Relaxed point defects in Ti5Si4 (P41212)

Each is one defect in a periodic cell, named by the atoms that it adds and removes. Nearby atoms may have rearranged, and its site needn't be the most stable one. Unless it was free, the lattice is the bulk crystal's, which may come from another functional.

Zr in place of one Ti atom (Si32Ti39Zr), relaxed in r2SCAN:
72
Lattice="6.6844 6.6844 0 -6.6844 6.6844 0 0 0 12.1566" pbc="T T T"
Ti 1.144 7.831 0
Ti -3.359 5.655 0.383
Ti 3.323 5.651 0.385
Si 1.37 3.669 0.739
Si 1.339 10.329 0.768
Si -1.369 7.638 0.943
Si 5.271 7.583 0.89
Ti 0.034 5.686 1.479
Ti 3.323 9.03 1.549
Ti 0.039 12.368 1.481
Ti -3.36 9.029 1.564
Si -1.985 4.321 2.109
Si -1.96 10.981 2.1
Si -4.654 6.976 2.272
Si 2.01 6.994 2.271
Zr -0.006 2.297 2.644
Ti 0.025 9 2.652
Ti -4.485 4.486 3.044
Ti 2.208 4.498 3.043
Ti -2.302 6.677 3.439
Ti 4.366 6.659 3.433
Si -0.312 4.729 3.827
Si -0.297 11.365 3.809
Si -4.255 8.639 4.005
Si 2.398 8.661 3.976
Ti -2.344 3.383 4.537
Ti -2.331 10.064 4.524
Ti -5.68 6.657 4.608
Ti 1.012 6.676 4.609
Si -0.943 8.067 5.146
Si -0.97 1.36 5.17
Si -3.643 5.356 5.317
Si 3.041 5.353 5.317
Ti 1.035 3.369 5.688
Ti 1.036 10.047 5.69
Ti -1.143 5.549 6.092
Ti -1.141 12.22 6.084
Ti -3.314 7.715 6.477
Ti 3.356 7.718 6.478
Si -1.328 3.044 6.855
Si -1.329 9.725 6.85
Si -5.305 5.733 7.025
Si 1.379 5.736 7.024
Ti -0.027 0.994 7.568
Ti -3.311 4.343 7.642
Ti 3.371 4.338 7.638
Ti -0.024 7.685 7.564
Si 1.968 2.389 8.171
Si 1.968 9.079 8.18
Si 4.673 6.38 8.345
Si -2.006 6.383 8.358
Ti -0.015 4.377 8.729
Ti -0.015 11.058 8.728
Ti -2.195 2.198 9.117
Ti -2.194 8.883 9.119
Ti -4.37 6.704 9.513
Ti 2.311 6.702 9.503
Si 0.308 2.011 9.883
Si 0.306 8.694 9.887
Si -2.387 4.718 10.062
Si 4.3 4.718 10.057
Ti 2.352 3.317 10.583
Ti 2.347 10.001 10.599
Ti -0.996 6.714 10.679
Ti 5.693 6.709 10.653
Si 0.954 5.314 11.206
Si 0.954 11.993 11.216
Si -3.032 8.023 11.391
Si 3.636 8.013 11.372
Ti -1.025 3.321 11.758
Ti -1.024 10.007 11.765
Ti -5.53 7.822 12.145

Zr in place of one Si atom (Si31Ti40Zr), relaxed in r2SCAN:
72
Lattice="6.6844 6.6844 0 -6.6844 6.6844 0 0 0 12.1566" pbc="T T T"
Ti -5.541 7.81 0.014
Ti 1.146 7.889 0.006
Ti -3.356 5.64 0.405
Ti 3.384 5.657 0.43
Si 1.318 3.587 0.825
Si 1.351 10.35 0.774
Si -1.352 7.643 0.961
Si 5.304 7.604 0.961
Ti 0.032 5.657 1.481
Ti 0.032 12.359 1.499
Ti -3.359 9.004 1.599
Ti 3.323 9.023 1.568
Si -1.97 4.283 2.118
Si -1.953 10.952 2.12
Si -4.673 6.974 2.288
Si 2.007 6.988 2.27
Ti 0.018 2.273 2.679
Ti 0.031 8.998 2.666
Ti 2.208 4.479 3.051
Ti 2.2 11.166 3.052
Ti -2.304 6.655 3.437
Ti 4.374 6.65 3.428
Si -0.297 4.659 3.812
Si -0.3 11.355 3.82
Si -4.29 8.641 3.999
Si 2.391 8.641 3.985
Ti -2.348 3.362 4.503
Ti -2.339 10.045 4.537
Ti 0.996 6.649 4.581
Ti -5.684 6.651 4.61
Si -0.954 1.362 5.126
Si -0.944 8.055 5.151
Si -3.641 5.347 5.314
Si 3.05 5.352 5.31
Ti 1.033 3.363 5.693
Ti 1.028 10.051 5.691
Ti -1.145 5.539 6.073
Ti -1.137 12.223 6.084
Ti -3.327 7.723 6.455
Ti 3.356 7.71 6.488
Si -1.383 3.007 6.8
Si -1.333 9.729 6.866
Si -5.306 5.738 7.021
Si 1.392 5.757 6.978
Ti -0.016 1.014 7.555
Ti -3.302 4.369 7.644
Ti -0.02 7.685 7.584
Ti 3.366 4.359 7.658
Si 1.948 9.142 8.146
Si 1.978 2.387 8.172
Si -2.027 6.409 8.329
Si 4.723 6.373 8.345
Ti -0.077 4.322 8.514
Ti -0.018 11.1 8.749
Ti -2.187 8.904 9.148
Ti 4.481 8.883 9.106
Ti 2.4 6.852 9.383
Ti -4.363 6.713 9.524
Si 0.287 2.062 9.889
Si 0.334 8.742 9.893
Si -2.305 4.713 10.056
Si 4.245 4.775 10.108
Ti 2.396 3.242 10.617
Ti -1.035 6.806 10.645
Ti 2.384 10.034 10.593
Ti 5.699 6.743 10.675
Zr 0.914 5.276 11.014
Si 0.951 12.001 11.219
Si -3.036 8 11.434
Si 3.637 8.018 11.401
Ti -1.028 10.021 11.78
Ti -1.115 3.24 11.86
